Relaxed crystal structures

VIr31 (Pm-3m), no spin, relaxed in r2SCAN:
{"group": "Pm-3m", "cell": {"a": 7.681}, "sites": [["V", "1a", 0, 0, 0], ["Ir", "1b", 0.5, 0.5, 0.5], ["Ir", "3c", 0, 0.5, 0.5], ["Ir", "3d", 0.5, 0, 0], ["Ir", "12i", 0, 0.2481, 0.2481], ["Ir", "12j", 0.5, 0.2498, 0.2498]]}
